Relaxed point defects in AgC2N3 (P3121)

Each is one defect in a periodic cell, named by the atoms that it adds and removes. Nearby atoms may have rearranged, and its site needn't be the most stable one. Unless it was free, the lattice is the bulk crystal's, which may come from another functional.

One interstitial H atom (Ag21C42HN63, charge +1), loosely relaxed in r2SCAN+rVV10:
127
Lattice="-8.5362 2.957 0 -6.829 -5.9141 0 -1.7072 -2.957 23.8032" pbc="T T T"
Ag -8.974 -4.118 0.054
N -6.44 -1.436 1.639
N -9.804 -1.529 1.743
N -2.985 -1.504 1.722
N -11.536 -4.44 1.753
N -13.276 -1.496 1.759
N -8.121 1.475 1.765
N -8.152 -4.562 1.899
C -6.016 -1.588 2.716
C -12.868 -1.712 2.834
C -9.44 -1.708 2.841
C -2.606 -1.677 2.817
C -11.181 -4.642 2.851
C -7.755 1.254 2.856
C -7.787 -4.655 3
N -5.435 -1.885 3.832
N -2.087 -2 3.948
N -10.702 -5.021 3.984
N -12.353 -2.082 3.953
N -8.942 -2.054 3.978
N -7.268 0.876 3.986
N -7.266 -4.876 4.171
C -5.686 -1.44 4.992
C -10.803 -4.425 5.115
C -12.506 -1.503 5.09
C -9.123 -1.454 5.104
C -2.31 -1.448 5.087
C -7.403 1.469 5.117
C -7.285 -4.136 5.176
N -14.271 -4.026 6.212
N -10.806 -4.028 6.22
N -7.222 -3.555 6.224
N -5.888 -1.281 6.155
N -12.575 -1.096 6.188
N -9.177 -1.046 6.201
N -2.409 -1.046 6.185
H -6.663 -2.589 6.302
Ag -10.873 -2.93 7.943
Ag -5.827 -0.114 7.912
Ag -3.966 -3.075 8
Ag -14.279 -3.034 8.018
Ag -9.164 -0.038 7.995
Ag -9.375 -6.185 8.11
Ag -7.902 -3.744 8.34
N -7.532 -1.8 9.42
N -12.642 -4.76 9.553
N -5.885 -4.742 9.648
N -4.106 -1.858 9.656
N -10.919 -1.844 9.682
N -9.254 1.168 9.665
N -9.282 -4.887 9.761
C -7.493 -1.44 10.548
C -12.628 -4.392 10.672
C -5.82 -4.369 10.765
C -4.089 -1.458 10.762
C -10.903 -1.429 10.781
C -9.201 1.54 10.779
C -9.282 -4.478 10.868
N -7.349 -0.878 11.692
N -12.521 -3.817 11.812
N -7.353 -6.755 11.914
N -5.674 -3.795 11.897
N -3.978 -0.852 11.884
N -10.807 -0.82 11.903
N -9.178 -3.857 11.975
C -7.819 -1.236 12.834
C -12.986 -4.219 12.945
C -7.839 -7.137 13.042
C -6.143 -4.185 13.032
C -11.261 -1.231 13.036
C -4.446 -1.237 13.02
C -9.618 -4.219 13.129
N -8.168 -1.439 13.933
N -13.336 -4.453 14.038
N -8.205 -7.352 14.133
N -6.499 -4.411 14.123
N -11.607 -1.478 14.127
N -4.798 -1.462 14.112
N -9.953 -4.422 14.231
Ag -14.175 -4.964 15.844
Ag -8.995 -1.903 15.76
Ag -7.36 -4.933 15.913
Ag -12.516 -2.007 15.885
Ag -5.688 -1.95 15.882
Ag -2.255 -1.983 15.897
Ag -10.856 -4.964 15.985
N -9.95 -2.513 17.487
N -15.087 -5.487 17.61
N -8.316 -5.505 17.635
N -13.451 -2.554 17.62
N -3.181 -2.576 17.623
N -6.59 -2.537 17.624
N -11.745 -5.535 17.731
C -10.332 -2.705 18.58
C -15.462 -5.7 18.7
C -8.679 -5.719 18.729
C -5.264 -5.722 18.719
C -6.963 -2.753 18.713
C -3.551 -2.761 18.719
C -12.093 -5.727 18.833
N -10.921 -2.914 19.702
N -7.538 -2.994 19.836
N -9.213 -0.016 19.824
N -9.246 -5.956 19.856
N -5.822 -5.956 19.852
N -4.121 -2.962 19.854
N -12.643 -5.931 19.976
C -10.374 -3.163 20.835
C -8.671 -6.162 20.983
C -13.775 -3.2 20.976
C -6.962 -3.203 20.964
C -3.533 -3.205 20.969
C -8.653 -0.235 20.957
C -12.056 -6.18 21.089
N -10.042 -3.389 21.937
N -8.308 -6.346 22.085
N -13.404 -3.384 22.075
N -6.6 -3.398 22.063
N -3.154 -3.421 22.058
N -8.306 -0.435 22.06
N -11.678 -6.395 22.18
Ag -5.571 -3.975 23.742
Ag -9.068 -3.927 23.66
Ag -7.294 -6.956 23.759
Ag -14.16 -6.915 23.781
Ag -12.405 -3.968 23.776
Ag -10.701 -1.051 23.76

One interstitial H atom (Ag21C42HN63, charge -1), loosely relaxed in r2SCAN+rVV10:
127
Lattice="-8.5362 2.957 0 -6.829 -5.9141 0 -1.7072 -2.957 23.8032" pbc="T T T"
Ag -12.446 -3.966 0.006
Ag -10.622 -0.892 0.027
Ag -9.075 1.815 0.003
N -8.18 -4.464 1.688
N -6.404 -1.482 1.706
N -11.559 -4.441 1.802
N -13.402 -1.591 1.789
N -9.723 -1.468 1.766
N -3.028 -1.482 1.826
N -8.141 1.403 1.791
C -7.801 -4.691 2.77
C -6.045 -1.689 2.8
C -11.183 -4.616 2.896
C -12.958 -1.742 2.861
C -9.401 -1.679 2.87
C -2.655 -1.706 2.911
C -7.773 1.238 2.889
N -7.32 -5.082 3.901
N -5.568 -2.05 3.941
N -10.682 -4.953 4.034
N -12.418 -2.06 3.992
N -8.956 -2.058 4.018
N -2.167 -2.083 4.043
N -7.279 0.909 4.031
C -7.424 -4.471 5.021
C -12.552 -1.449 5.108
C -9.099 -1.45 5.136
C -5.699 -1.445 5.063
C -7.42 1.526 5.146
C -10.829 -4.347 5.154
C -2.295 -1.461 5.156
N -7.437 -4.052 6.116
N -14.288 -3.962 6.24
N -12.572 -1.024 6.203
N -9.143 -1.033 6.233
N -5.732 -1.036 6.164
N -2.331 -1.029 6.246
N -10.874 -3.931 6.252
Ag -7.44 -2.931 7.827
Ag -9.184 -5.775 7.926
Ag -4.081 -2.876 7.923
Ag -9.226 0.107 7.946
Ag -5.74 0.119 7.869
Ag -14.321 -2.821 7.952
Ag -10.901 -2.77 7.969
N -7.51 -1.81 9.537
N -12.637 -4.721 9.628
N -5.838 -4.757 9.741
N -9.254 -4.709 9.667
N -4.134 -1.805 9.664
N -9.285 1.174 9.698
N -10.949 -1.765 9.78
C -7.49 -1.36 10.619
C -12.644 -4.33 10.734
C -9.235 -4.288 10.76
C -5.86 -4.344 10.838
C -4.112 -1.368 10.751
C -9.268 1.589 10.795
C -10.997 -1.375 10.886
N -7.396 -0.719 11.726
N -7.457 -6.68 11.924
N -12.564 -3.742 11.873
N -9.135 -3.678 11.886
N -4.011 -0.749 11.873
N -5.797 -3.737 11.969
N -10.966 -0.786 12.027
C -7.837 -1.105 12.872
C -13.027 -4.149 13.002
C -9.593 -4.087 13.016
C -4.467 -1.16 13.003
C -7.922 -7.082 13.054
C -6.247 -4.154 13.1
C -11.399 -1.219 13.159
N -8.176 -1.317 13.97
N -8.275 -7.313 14.146
N -13.381 -4.384 14.094
N -9.946 -4.327 14.106
N -4.819 -1.403 14.093
N -6.597 -4.393 14.193
N -11.73 -1.47 14.257
Ag -8.969 -1.847 15.751
Ag -10.783 -4.946 15.868
Ag -5.673 -1.985 15.865
Ag -2.273 -1.966 15.927
Ag -7.346 -4.989 16.033
Ag -14.18 -4.809 15.965
Ag -12.611 -2.047 16.048
N -9.938 -2.581 17.397
N -11.725 -5.65 17.546
N -15.162 -5.574 17.604
N -6.575 -2.658 17.58
N -3.199 -2.671 17.613
N -8.346 -5.602 17.721
N -13.576 -2.707 17.736
C -10.185 -2.913 18.497
C -12.108 -5.82 18.643
C -6.902 -2.862 18.689
C -3.545 -2.854 18.719
C -8.68 0.106 18.701
C -8.663 -5.872 18.819
C -13.874 -2.893 18.873
N -10.655 -3.348 19.597
N -12.697 -6.045 19.755
N -7.45 -3.097 19.819
N -9.243 -0.206 19.812
N -9.231 -6.206 19.916
N -4.101 -3.073 19.852
N -5.775 -6.09 20.043
C -10.162 -3.332 20.782
H -12.404 -2.769 20.813
C -12.149 -6.195 20.908
C -6.876 -3.257 20.959
C -3.505 -3.235 20.98
C -8.666 -0.349 20.952
C -8.772 -6.249 21.113
C -13.409 -3.106 21.11
N -9.882 -3.374 21.92
N -11.81 -6.351 22.018
N -6.525 -3.382 22.07
N -3.11 -3.386 22.073
N -8.3 -0.524 22.051
N -8.553 -6.323 22.27
N -13.655 -3.42 22.317
Ag -6.835 -6.979 23.532
Ag -10.786 -6.854 23.722
Ag -5.523 -4.149 23.72
Ag -8.985 -3.982 23.693

One interstitial H atom (Ag21C42HN63, atomic moments summing to 0.8 μB), loosely relaxed in r2SCAN+rVV10:
127
Lattice="-8.5362 2.957 0 -6.829 -5.9141 0 -1.7072 -2.957 23.8032" pbc="T T T"
Ag -5.673 1.928 0.049
Ag -3.931 -0.875 0.054
Ag -9.072 1.927 0.052
N -8.123 -4.485 1.676
N -9.757 -1.462 1.709
N -6.369 -1.519 1.74
N -11.541 -4.465 1.795
N -13.325 -1.564 1.772
N -3 -1.491 1.77
N -8.122 1.413 1.786
C -7.764 -4.689 2.772
C -9.434 -1.671 2.816
C -6.022 -1.714 2.842
C -11.169 -4.639 2.893
C -12.911 -1.735 2.855
C -2.647 -1.706 2.867
C -7.764 1.244 2.89
N -7.294 -5.065 3.908
N -10.665 -4.982 4.023
N -12.41 -2.079 3.99
N -8.986 -2.051 3.956
N -5.547 -2.067 3.981
N -2.171 -2.088 3.996
N -7.278 0.903 4.028
C -7.419 -4.452 5.029
C -10.811 -4.376 5.147
C -12.536 -1.464 5.11
C -5.685 -1.454 5.101
C -2.292 -1.472 5.117
C -9.11 -1.445 5.081
C -7.416 1.521 5.146
N -7.449 -4.024 6.119
N -14.284 -3.959 6.235
N -10.858 -3.952 6.239
N -12.557 -1.029 6.199
N -9.138 -1.028 6.177
N -5.726 -1.031 6.194
N -2.322 -1.04 6.206
Ag -7.459 -2.944 7.848
Ag -9.175 -5.842 7.924
Ag -4.073 -2.913 7.935
Ag -9.207 0.05 7.925
Ag -5.743 0.092 7.915
Ag -14.324 -2.861 7.969
Ag -10.882 -2.835 7.976
N -7.505 -1.829 9.579
N -9.241 -4.754 9.661
N -5.826 -4.771 9.737
N -12.635 -4.733 9.661
N -4.125 -1.818 9.67
N -9.26 1.133 9.677
N -10.932 -1.789 9.755
C -7.497 -1.387 10.664
C -5.845 -4.359 10.834
C -12.639 -4.336 10.764
C -9.231 -4.334 10.755
C -4.107 -1.385 10.758
C -9.25 1.55 10.773
C -10.967 -1.383 10.854
N -7.414 -0.758 11.78
N -7.446 -6.717 11.903
N -12.558 -3.748 11.903
N -9.142 -3.725 11.882
N -4.011 -0.768 11.882
N -5.779 -3.756 11.967
N -10.926 -0.784 11.99
C -7.865 -1.154 12.916
C -7.918 -7.11 13.031
C -13.033 -4.157 13.024
C -9.612 -4.126 13.008
C -4.474 -1.172 13.009
C -6.247 -4.163 13.091
C -11.368 -1.207 13.12
N -8.21 -1.375 14.014
N -8.275 -7.328 14.126
N -13.394 -4.392 14.115
N -9.97 -4.355 14.1
N -4.826 -1.406 14.102
N -6.605 -4.394 14.184
N -11.701 -1.452 14.22
Ag -10.853 -4.982 15.838
Ag -5.721 -2.007 15.835
Ag -9.08 -1.943 15.751
Ag -7.502 -4.99 15.946
Ag -14.278 -4.945 15.881
Ag -12.665 -2.036 15.94
Ag -2.318 -1.998 15.876
N -9.944 -2.554 17.497
N -11.718 -5.578 17.593
N -15.151 -5.55 17.643
N -6.577 -2.612 17.595
N -3.18 -2.624 17.628
N -8.366 -5.564 17.723
N -13.587 -2.63 17.676
C -10.213 -2.864 18.594
C -12.092 -5.782 18.685
C -6.919 -2.825 18.694
C -3.533 -2.832 18.725
C -8.673 0.12 18.733
C -8.675 -5.833 18.82
C -5.382 -5.8 18.786
N -10.698 -3.253 19.713
N -12.667 -6.028 19.806
N -7.475 -3.071 19.825
N -9.202 -6.159 19.945
N -4.093 -3.07 19.858
N -9.233 -0.182 19.851
N -5.86 -6.062 19.955
H -12.464 -2.873 20.693
C -10.176 -3.312 20.882
C -12.103 -6.143 20.952
C -3.505 -3.25 20.984
C -6.89 -3.207 20.96
C -13.497 -3.122 20.973
C -8.658 -0.305 20.99
C -8.652 -6.242 21.098
N -9.922 -3.412 22.025
N -11.751 -6.248 22.067
N -3.129 -3.449 22.077
N -6.523 -3.335 22.065
N -8.295 -0.446 22.098
N -8.346 -6.339 22.234
N -13.675 -3.396 22.206
Ag -6.74 -6.87 23.531
Ag -12.355 -3.85 23.739
Ag -10.753 -6.859 23.762
Ag -8.978 -3.984 23.772

Pd in place of one Ag atom (Ag20C42N63Pd, charge +1), loosely relaxed in r2SCAN+rVV10:
126
Lattice="-8.5362 2.957 0 -6.829 -5.9141 0 -1.7072 -2.957 23.8032" pbc="T T T"
Ag -8.942 -3.999 0.02
Ag -5.532 -4.004 0.042
Ag -7.264 -0.994 0.022
Ag -8.924 1.903 0.099
N -11.613 -4.481 1.784
N -8.134 -4.542 1.82
N -9.913 -1.577 1.755
N -3.049 -1.556 1.76
N -6.47 -1.519 1.815
N -13.323 -1.536 1.911
N -8.179 1.411 1.958
C -11.257 -4.756 2.865
C -7.831 -4.766 2.929
C -9.566 -1.797 2.851
C -6.148 -1.779 2.91
C -2.715 -1.786 2.858
C -13.027 -1.713 3.027
C -7.808 1.22 3.051
N -9.103 -2.176 3.991
N -5.737 -2.214 4.047
N -2.258 -2.182 3.992
N -3.976 0.723 3.989
N -7.4 -5.15 4.082
N -12.548 -1.999 4.197
N -7.293 0.868 4.18
C -10.912 -4.593 5.122
C -9.27 -1.573 5.11
C -2.426 -1.628 5.134
C -7.623 -4.554 5.198
C -5.804 -1.616 5.179
C -12.988 -1.712 5.344
C -7.338 1.413 5.327
N -10.941 -4.176 6.216
N -9.338 -1.151 6.204
N -7.736 -4.145 6.291
N -2.494 -1.277 6.256
N -5.751 -1.226 6.288
N -4.72 -4.465 6.494
N -14.124 -4.199 6.47
Ag -4.269 -2.706 7.789
Ag -9.229 -5.921 7.93
Ag -10.764 -3.036 7.919
Pd -13.8 -2.888 7.941
Ag -9.48 -0.007 7.916
Ag -7.678 -3.011 8.011
Ag -6.388 -0.231 8.085
N -5.516 -4.548 9.416
N -13.429 -4.325 9.377
N -4.33 -1.402 9.507
N -9.174 -4.702 9.64
N -10.891 -1.857 9.601
N -9.558 1.156 9.615
N -7.548 -1.764 9.662
C -13.083 -4.147 10.509
C -5.614 -4.285 10.565
C -9.187 -4.299 10.745
C -10.904 -1.41 10.686
C -0.87 -1.397 10.706
C -4.194 -1.168 10.655
C -7.544 -1.379 10.774
N -12.562 -3.911 11.637
N -5.63 -3.773 11.727
N -7.429 -6.73 11.822
N -10.846 -0.771 11.796
N -3.934 -0.745 11.836
N -9.108 -3.686 11.869
N -7.417 -0.78 11.896
C -13.019 -4.17 12.82
C -6.132 -4.168 12.846
C -11.276 -1.179 12.938
C -4.416 -1.17 12.949
C -7.869 -7.101 12.976
C -9.555 -4.108 13
C -7.86 -1.164 13.041
N -6.499 -4.39 13.934
N -13.29 -4.341 13.944
N -11.617 -1.421 14.03
N -4.759 -1.448 14.033
N -8.177 -7.323 14.085
N -9.903 -4.36 14.088
N -8.188 -1.387 14.141
Ag -7.266 -4.89 15.793
Ag -14.023 -4.821 15.814
Ag -5.534 -1.984 15.839
Ag -12.385 -1.913 15.848
Ag -10.685 -4.909 15.885
Ag -9.018 -1.937 15.915
Ag -2.167 -1.949 15.888
N -14.927 -5.474 17.546
N -11.555 -5.514 17.627
N -8.114 -5.483 17.587
N -9.891 -2.563 17.644
N -13.26 -2.523 17.59
N -6.425 -2.549 17.587
N -3.012 -2.536 17.661
C -15.291 -5.682 18.643
C -11.911 -5.725 18.724
C -8.457 -5.684 18.692
C -10.254 -2.761 18.74
C -13.633 -2.728 18.681
C -6.797 -2.742 18.682
C -3.345 -2.749 18.765
N -9.007 -5.899 19.831
N -5.675 -5.914 19.803
N -7.374 -2.954 19.808
N -9.034 0.001 19.769
N -12.474 -5.961 19.852
N -10.821 -2.981 19.87
N -3.891 -2.98 19.904
C -13.646 -3.177 20.934
C -6.807 -3.171 20.938
C -8.484 -0.218 20.907
C -11.9 -6.164 20.982
C -8.449 -6.143 20.963
C -10.236 -3.201 20.991
C -3.317 -3.209 21.028
N -14.972 -6.334 22.01
N -13.289 -3.379 22.031
N -6.446 -3.365 22.036
N -11.536 -6.351 22.081
N -8.1 -6.366 22.062
N -9.854 -3.401 22.08
N -2.953 -3.419 22.124
Ag -14.12 -6.919 23.776
Ag -12.415 -3.994 23.765
Ag -5.573 -3.962 23.779

Pd in place of one Ag atom (Ag20C42N63Pd, charge +3), relaxed in r2SCAN+rVV10:
126
Lattice="-8.5362 2.957 0 -6.829 -5.9141 0 -1.7072 -2.957 23.8032" pbc="T T T"
Ag -12.326 -3.871 0.01
Ag -5.469 -3.914 0.029
Ag -10.608 -0.963 0.047
Ag -3.761 -0.961 0.043
Ag -7.199 -0.959 0.066
Ag -8.848 1.963 0.124
N -8.188 -4.403 1.827
N -11.639 -4.416 1.853
N -9.934 -1.501 1.898
N -3.031 -1.472 1.876
N -13.339 -1.435 1.917
N -6.489 -1.438 1.921
N -8.17 1.476 1.999
C -11.262 -4.613 2.942
C -7.888 -4.616 2.937
C -9.588 -1.687 3
C -6.159 -1.666 3.02
C -2.691 -1.69 2.973
C -13.066 -1.631 3.036
C -7.8 1.278 3.089
N -10.718 -4.923 4.071
N -7.412 -4.941 4.093
N -9.083 -2.003 4.146
N -2.179 -2.015 4.112
N -5.657 -2.005 4.159
N -12.618 -1.905 4.222
N -7.251 0.949 4.214
C -7.873 -4.661 5.247
C -11.104 -4.617 5.244
C -2.641 -1.758 5.274
C -13.21 -1.741 5.334
C -6.074 -1.701 5.33
C -9.477 -1.631 5.302
C -7.485 1.336 5.395
N -5.072 -4.554 6.449
N -8.157 -4.496 6.388
N -11.331 -4.431 6.395
N -2.933 -1.604 6.412
N -9.717 -1.395 6.439
N -6.326 -1.518 6.475
N -7.577 1.522 6.568
Ag -8.949 -6.01 7.915
Ag -7.532 -2.998 7.864
Pd -14.062 -2.944 7.932
Ag -10.877 -2.878 7.885
Ag -5.388 0.07 7.902
Ag -3.909 -2.97 7.992
Ag -9.069 0.093 8.006
N -5.853 -4.455 9.308
N -9.727 -4.38 9.334
N -13.603 -4.302 9.393
N -7.953 -1.516 9.429
N -11.302 -1.411 9.448
N -1.324 -1.442 9.544
N -4.684 -1.329 9.493
C -5.774 -4.29 10.486
C -13.183 -4.16 10.5
C -9.471 -4.21 10.483
C -11.053 -1.276 10.599
C -7.701 -1.328 10.572
C -4.378 -1.186 10.628
C -1.034 -1.242 10.675
N -12.566 -4.012 11.6
N -9.036 -3.928 11.646
N -5.547 -3.921 11.674
N -7.298 -0.999 11.739
N -7.394 -6.852 11.823
N -10.642 -1.019 11.777
N -3.89 -0.971 11.79
C -13.013 -4.263 12.792
C -9.548 -4.226 12.793
C -6.104 -4.242 12.797
C -11.206 -1.313 12.9
C -7.816 -1.306 12.881
C -4.412 -1.283 12.928
C -7.871 -7.183 12.976
N -13.282 -4.441 13.914
N -9.885 -4.411 13.898
N -6.483 -4.432 13.885
N -11.599 -1.506 13.984
N -8.164 -1.494 13.983
N -4.753 -1.503 14.026
N -8.18 -7.4 14.084
Ag -13.982 -4.927 15.783
Ag -10.556 -4.937 15.756
Ag -7.17 -4.917 15.765
Ag -12.307 -1.992 15.835
Ag -8.87 -2.022 15.83
Ag -5.473 -2.05 15.853
Ag -2.09 -2.02 15.914
N -14.825 -5.566 17.54
N -11.388 -5.545 17.521
N -7.973 -5.548 17.549
N -13.114 -2.607 17.6
N -9.703 -2.605 17.602
N -6.295 -2.619 17.625
N -2.918 -2.613 17.679
C -15.182 -5.719 18.649
C -11.747 -5.71 18.626
C -8.331 -5.706 18.656
C -13.477 -2.776 18.703
C -10.059 -2.761 18.709
C -6.662 -2.775 18.728
C -3.258 -2.784 18.789
N -12.315 -5.897 19.761
N -8.893 -5.875 19.798
N -5.508 -5.928 19.837
N -8.915 0.027 19.789
N -3.806 -2.979 19.933
N -10.622 -2.919 19.852
N -7.235 -2.942 19.864
C -15.182 -6.08 20.926
C -11.758 -6.073 20.904
C -8.338 -6.094 20.935
C -13.48 -3.139 20.977
C -10.062 -3.143 20.985
C -6.674 -3.127 21.002
C -3.227 -3.157 21.064
N -7.991 -6.288 22.039
N -14.824 -6.247 22.031
N -11.413 -6.231 22.014
N -13.121 -3.292 22.084
N -9.711 -3.341 22.087
N -6.321 -3.283 22.111
N -2.855 -3.315 22.167
Ag -10.565 -6.834 23.77

Pd in place of one Ag atom (Ag20C42N63Pd, charge -1), loosely relaxed in r2SCAN+rVV10:
126
Lattice="-8.5362 2.957 0 -6.829 -5.9141 0 -1.7072 -2.957 23.8032" pbc="T T T"
Ag -12.576 -3.854 0.032
Ag -10.844 -0.859 0.029
Ag -7.484 -0.871 0.022
Ag -9.179 2.048 0.046
N -8.134 -4.325 1.592
N -3.015 -1.368 1.647
N -13.222 -1.343 1.581
N -11.496 -4.364 1.706
N -9.784 -1.361 1.727
N -6.434 -1.385 1.73
N -8.054 1.565 1.692
C -7.753 -4.528 2.685
C -12.864 -1.578 2.676
C -2.643 -1.58 2.742
C -11.118 -4.554 2.802
C -9.452 -1.56 2.837
C -6.054 -1.564 2.828
C -7.703 1.384 2.8
N -7.228 -4.897 3.792
N -12.378 -1.983 3.787
N -2.132 -1.966 3.849
N -10.59 -4.906 3.914
N -5.534 -1.912 3.945
N -7.216 1.034 3.93
N -8.996 -1.944 3.97
C -7.35 -4.304 4.931
C -12.422 -1.361 4.915
C -2.195 -1.378 4.994
C -7.321 1.688 5.041
C -10.754 -4.334 5.059
C -9.037 -1.313 5.094
C -5.662 -1.315 5.082
N -7.377 -3.873 6.017
N -12.376 -0.908 5.991
N -14.164 -3.749 6.11
N -2.17 -0.97 6.09
N -10.81 -3.92 6.152
N -9.003 -0.861 6.173
N -5.696 -0.882 6.169
Ag -8.632 -5.945 7.889
Ag -4.059 -3.23 7.919
Pd -14.184 -2.983 7.921
Ag -8.89 0.228 7.923
Ag -5.811 0.246 7.913
Ag -7.141 -3.252 7.953
Ag -11.172 -2.984 7.96
N -5.606 -5.177 9.731
N -8.977 -4.999 9.689
N -7.272 -2.13 9.698
N -3.961 -2.133 9.659
N -10.804 -2.048 9.767
N -12.371 -5.069 9.855
N -9.063 0.856 9.858
C -3.906 -1.692 10.741
C -5.589 -4.714 10.806
C -9.003 -4.576 10.779
C -7.288 -1.695 10.785
C -12.4 -4.624 10.935
C -10.764 -1.632 10.861
C -9.042 1.302 10.938
N -5.461 -4.07 11.92
N -8.949 -3.968 11.913
N -7.209 -1.083 11.917
N -3.749 -1.095 11.875
N -10.615 -1.059 12.007
N -7.216 -6.96 12.069
N -12.326 -4.014 12.068
C -9.419 -4.361 13.036
C -5.982 -4.378 13.046
C -7.721 -1.431 13.037
C -4.288 -1.417 12.991
C -11.141 -1.412 13.118
C -7.747 -7.319 13.177
C -12.851 -4.378 13.175
N -9.76 -4.577 14.139
N -8.093 -1.605 14.139
N -4.683 -1.576 14.086
N -6.36 -4.516 14.151
N -11.513 -1.602 14.217
N -8.135 -7.516 14.268
N -13.233 -4.575 14.269
Ag -10.859 -5.039 15.814
Ag -7.443 -4.986 15.828
Ag -9.171 -2.074 15.838
Ag -5.736 -2.048 15.797
Ag -14.367 -5.055 15.916
Ag -12.627 -2.061 15.888
Ag -2.432 -2.09 15.915
N -11.863 -5.475 17.559
N -8.427 -5.484 17.568
N -13.582 -2.546 17.649
N -10.142 -2.54 17.602
N -6.696 -2.511 17.569
N -15.346 -5.507 17.671
N -3.368 -2.559 17.687
C -12.254 -5.659 18.648
C -8.828 -5.664 18.654
C -5.419 -5.694 18.743
C -10.514 -2.724 18.698
C -7.085 -2.702 18.659
C -3.74 -2.739 18.782
C -8.88 0.22 18.768
N -12.85 -5.857 19.769
N -9.434 -5.856 19.771
N -11.09 -2.919 19.831
N -7.681 -2.904 19.779
N -5.995 -5.899 19.874
N -4.319 -2.928 19.913
N -9.448 0.02 19.903
C -12.273 -6.053 20.901
C -8.868 -6.068 20.905
C -7.124 -3.12 20.917
C -13.936 -3.134 20.998
C -10.502 -3.126 20.957
C -3.731 -3.141 21.036
C -8.84 -0.173 21.02
N -8.507 -6.264 22.001
N -11.9 -6.235 21.996
N -10.118 -3.317 22.047
N -6.776 -3.322 22.017
N -15.265 -6.264 22.105
N -13.544 -3.312 22.088
N -3.353 -3.334 22.127
Ag -10.958 -6.718 23.762
Ag -7.53 -6.722 23.758
Ag -5.848 -3.811 23.794

Pd in place of one Ag atom (Ag20C42N63Pd, atomic moments summing to 0.9 μB), loosely relaxed in r2SCAN+rVV10:
126
Lattice="-8.5362 2.957 0 -6.829 -5.9141 0 -1.7072 -2.957 23.8032" pbc="T T T"
Ag -10.745 -1.021 0.032
Ag -7.362 -1.026 0.009
Ag -3.97 -1.016 0.002
Ag -9.053 1.906 0.038
Ag -5.639 1.906 0.031
N -8.189 -4.504 1.723
N -13.288 -1.548 1.725
N -9.872 -1.562 1.801
N -6.485 -1.565 1.782
N -3.062 -1.552 1.762
N -8.163 1.38 1.798
N -4.754 1.372 1.794
C -7.821 -4.721 2.814
C -12.941 -1.771 2.821
C -11.214 -4.733 2.89
C -9.52 -1.76 2.901
C -6.122 -1.753 2.881
C -2.714 -1.775 2.858
C -7.808 1.2 2.901
N -7.332 -5.105 3.937
N -10.717 -5.088 4.022
N -12.474 -2.159 3.953
N -2.252 -2.175 3.987
N -9.049 -2.133 4.037
N -5.633 -2.111 4.015
N -7.335 0.852 4.045
C -10.869 -4.488 5.146
C -7.439 -4.51 5.069
C -12.606 -1.556 5.078
C -2.335 -1.562 5.114
C -5.768 -1.504 5.136
C -9.154 -1.522 5.162
C -7.455 1.491 5.153
N -10.923 -4.065 6.236
N -7.452 -4.105 6.169
N -14.31 -3.971 6.234
N -12.648 -1.138 6.171
N -5.812 -1.079 6.227
N -2.333 -1.142 6.209
N -9.169 -1.097 6.255
Ag -9.025 -5.912 7.916
Pd -14.313 -2.952 7.942
Ag -7.417 -3.022 7.902
Ag -4.127 -2.993 7.893
Ag -11.026 -2.932 7.957
Ag -9.141 0.045 7.976
Ag -5.837 0.076 7.956
N -9.182 -4.772 9.621
N -7.462 -1.873 9.625
N -4.12 -1.843 9.601
N -5.785 -4.889 9.653
N -12.671 -4.737 9.677
N -10.944 -1.804 9.679
N -9.182 1.14 9.703
C -9.168 -4.352 10.715
C -5.746 -4.439 10.734
C -7.451 -1.445 10.718
C -4.076 -1.408 10.688
C -12.616 -4.346 10.779
C -10.897 -1.385 10.771
C -9.167 1.554 10.799
N -5.613 -3.805 11.842
N -9.07 -3.74 11.841
N -7.35 -0.826 11.838
N -3.948 -0.794 11.808
N -7.352 -6.714 11.927
N -12.465 -3.77 11.913
N -10.762 -0.787 11.899
C -4.412 -1.176 12.945
C -12.952 -4.149 13.041
C -9.525 -4.136 12.974
C -6.095 -4.149 12.985
C -11.236 -1.175 13.028
C -7.822 -1.194 12.974
C -7.836 -7.095 13.054
N -4.758 -1.384 14.045
N -8.2 -7.307 14.148
N -13.316 -4.365 14.134
N -9.867 -4.355 14.072
N -6.457 -4.327 14.086
N -11.587 -1.399 14.123
N -8.176 -1.386 14.075
Ag -10.752 -4.893 15.832
Ag -7.344 -4.87 15.846
Ag -9.057 -1.936 15.842
Ag -5.631 -1.93 15.816
Ag -14.218 -4.912 15.888
Ag -12.492 -1.941 15.876
Ag -2.283 -1.948 15.897
N -15.108 -5.479 17.646
N -11.659 -5.462 17.579
N -8.238 -5.469 17.593
N -13.378 -2.523 17.635
N -9.941 -2.51 17.603
N -6.509 -2.503 17.59
N -3.144 -2.529 17.656
C -15.464 -5.695 18.742
C -12.031 -5.676 18.67
C -8.613 -5.684 18.684
C -13.738 -2.742 18.73
C -10.306 -2.729 18.696
C -6.878 -2.723 18.682
C -3.505 -2.743 18.75
N -12.609 -5.908 19.793
N -9.195 -5.918 19.804
N -10.876 -2.966 19.823
N -7.455 -2.961 19.805
N -5.767 -5.936 19.859
N -4.074 -2.974 19.878
N -9.198 -0.014 19.872
C -12.042 -6.14 20.922
C -8.629 -6.149 20.934
C -10.302 -3.199 20.948
C -6.896 -3.199 20.937
C -13.725 -3.205 20.983
C -3.497 -3.21 21.002
C -8.615 -0.247 20.993
N -11.681 -6.356 22.016
N -8.27 -6.362 22.029
N -9.935 -3.416 22.041
N -6.544 -3.419 22.034
N -13.352 -3.415 22.074
N -3.127 -3.426 22.093
N -8.238 -0.463 22.082
Ag -10.809 -6.911 23.778
Ag -7.371 -6.915 23.781
